Relaxed point defects in Zn3Sb4O6F6 (I-43m)

Each is one defect in a periodic cell, named by the atoms that it adds and removes. Nearby atoms may have rearranged, and its site needn't be the most stable one. Unless it was free, the lattice is the bulk crystal's, which may come from another functional.

One interstitial O atom (F24O25Sb16Zn12, charge -2), loosely relaxed in r2SCAN:
77
Lattice="-8.1662 -8.1662 0 -8.1662 0 -8.1662 0 -8.1662 -8.1662" pbc="T T T"
Zn -12.247 -12.247 -16.328
O -8.167 -8.166 -16.329
Sb -15.108 -15.113 -15.127
Sb -9.377 -9.379 -15.112
O -12.25 -12.253 -14.28
O -8.153 -8.167 -14.02
Sb -10.936 -13.564 -13.562
Sb -13.561 -10.938 -13.565
Zn -16.33 -12.253 -12.253
O -10.218 -12.251 -12.252
O -14.282 -12.249 -12.251
O -12.248 -10.217 -12.255
Zn -4.087 -8.164 -12.252
O -12.248 -14.281 -12.249
Zn -8.17 -12.249 -12.25
F -8.144 -10.237 -12.136
Zn -8.166 -8.165 -12.137
F -6.096 -8.192 -12.117
F -10.236 -8.133 -12.139
F -8.198 -6.096 -12.117
Sb -13.561 -13.56 -10.938
Sb -10.935 -10.936 -10.941
O -12.249 -12.247 -10.219
F -8.146 -12.112 -10.239
O -8.174 -8.175 -10.165
F -4.192 -8.2 -10.24
F -12.12 -8.145 -10.24
F -8.199 -4.182 -10.24
Sb -6.841 -9.501 -9.492
Sb -9.499 -6.841 -9.495
Sb -9.382 -15.123 -9.387
Sb -15.118 -9.385 -9.384
O -8.125 -14.023 -8.214
Zn -12.248 -12.253 -8.171
Zn -8.168 -12.141 -8.167
F -6.093 -12.115 -8.191
O -8.167 -10.171 -8.156
F -4.197 -10.236 -8.192
Zn -12.137 -8.169 -8.168
O -10.169 -8.166 -8.159
O -6.164 -8.167 -8.169
Zn -4.193 -8.167 -8.168
O -2.311 -8.17 -8.168
O -14.019 -8.148 -8.195
O -8.166 -6.163 -8.172
F -12.118 -6.093 -8.198
F -10.235 -4.185 -8.201
Zn -8.166 -4.194 -8.168
O -8.151 -2.312 -8.152
F -10.236 -12.156 -8.129
F -12.131 -10.24 -8.131
F -4.202 -6.098 -8.139
F -6.095 -4.211 -8.138
Sb -9.494 -9.493 -6.828
Sb -6.834 -6.833 -6.843
O -8.164 -8.16 -6.164
F -8.211 -12.171 -6.1
F -12.159 -8.203 -6.099
F -4.206 -8.125 -6.096
F -8.131 -4.213 -6.095
O -4.085 -4.087 -6.106
Sb -2.77 -5.397 -5.397
Sb -5.396 -2.772 -5.398
F -8.198 -10.24 -4.236
F -10.24 -8.197 -4.225
Zn -8.166 -8.167 -4.195
F -6.096 -8.132 -4.19
F -8.131 -6.097 -4.184
Zn -4.083 -8.169 -4.085
O -4.082 -6.105 -4.081
O -6.107 -4.081 -4.082
O -2.061 -4.084 -4.083
O -4.084 -2.062 -4.085
Sb -5.395 -5.395 -2.771
Sb -2.771 -2.771 -2.772
O -8.192 -8.197 -2.313
O -4.084 -4.081 -2.059

One interstitial Sb atom (F24O24Sb17Zn12, charge +5), loosely relaxed in r2SCAN:
77
Lattice="-8.1662 -8.1662 0 -8.1662 0 -8.1662 0 -8.1662 -8.1662" pbc="T T T"
Sb -9.76 -10.582 -14.661
O -8.063 -7.762 -14.517
O -12.302 -12.464 -14.299
Sb -14.844 -14.656 -13.977
Sb -13.524 -11.005 -13.673
Sb -11.035 -13.824 -13.454
F -8.339 -10.245 -12.583
F -6.278 -8.067 -12.554
O -12.172 -10.187 -12.432
F -7.881 -6.207 -12.351
O -10.207 -12.299 -12.345
F -10.206 -8.047 -12.254
O -14.32 -12.195 -12.246
Zn -8.305 -8.359 -12.114
Zn -4.157 -8.203 -12.094
O -12.38 -14.304 -12.031
Sb -10.824 -10.863 -11.078
Sb -13.601 -13.362 -10.736
F -8.291 -3.963 -10.268
O -12.165 -12.063 -10.175
F -8.481 -12.036 -10.193
Sb -14.343 -9.498 -10.152
F -12.43 -8.514 -10.197
F -4.302 -8.57 -10.138
O -8.168 -8.236 -10.14
Sb -10.074 -14.289 -9.555
Sb -9.476 -6.883 -9.404
Sb -6.865 -9.557 -9.339
O -8.194 -14.348 -8.739
F -3.978 -6.119 -8.67
O -1.983 -7.816 -8.471
F -12.201 -6.161 -8.468
O -14.366 -8.422 -8.434
Zn -7.999 -4.052 -8.358
F -6.066 -3.909 -8.328
F -10.186 -12.703 -8.175
Zn -8.005 -12.353 -8.208
F -6.05 -12.068 -8.245
Zn -3.983 -8.253 -8.157
O -8.109 -6.072 -8.18
Zn -12.228 -4.171 -8.178
Zn -12.23 -12.077 -8.123
O -6.087 -8.252 -8.054
O -10.239 -8.141 -8.089
O -8.181 -10.304 -8.003
Zn -12.333 -8.109 -8.017
O -8.489 -1.901 -7.89
F -12.103 -10.124 -7.806
F -10.124 -3.966 -7.832
F -3.648 -10.224 -7.714
Sb -6.838 -6.863 -6.825
Sb -9.485 -9.446 -6.75
F -7.931 -12.819 -6.192
F -4.103 -7.792 -6.196
O -4.154 -4.227 -6.156
F -8.305 -3.9 -6.198
O -8.2 -8.071 -6.049
F -12.396 -7.714 -6.036
Sb -5.394 -2.807 -5.451
Sb -2.807 -5.501 -5.373
F -8.24 -10.165 -4.434
Zn -4.038 -8.147 -4.217
O -2.016 -4.105 -4.154
O -4.032 -2.015 -4.224
Zn -8.197 -12.111 -4.108
Zn -8.322 -8.126 -3.984
F -10.313 -7.915 -3.993
F -8.005 -6.155 -3.958
O -4.096 -6.151 -3.98
Zn -8.131 -4.185 -3.991
O -6.135 -4.021 -4.027
F -6.097 -8.374 -3.782
Sb -2.72 -2.719 -2.862
Sb -5.366 -5.323 -2.682
O -8.015 -8.643 -2.05
O -4.01 -3.982 -2.015
Sb -8.18 -8.138 -0.126
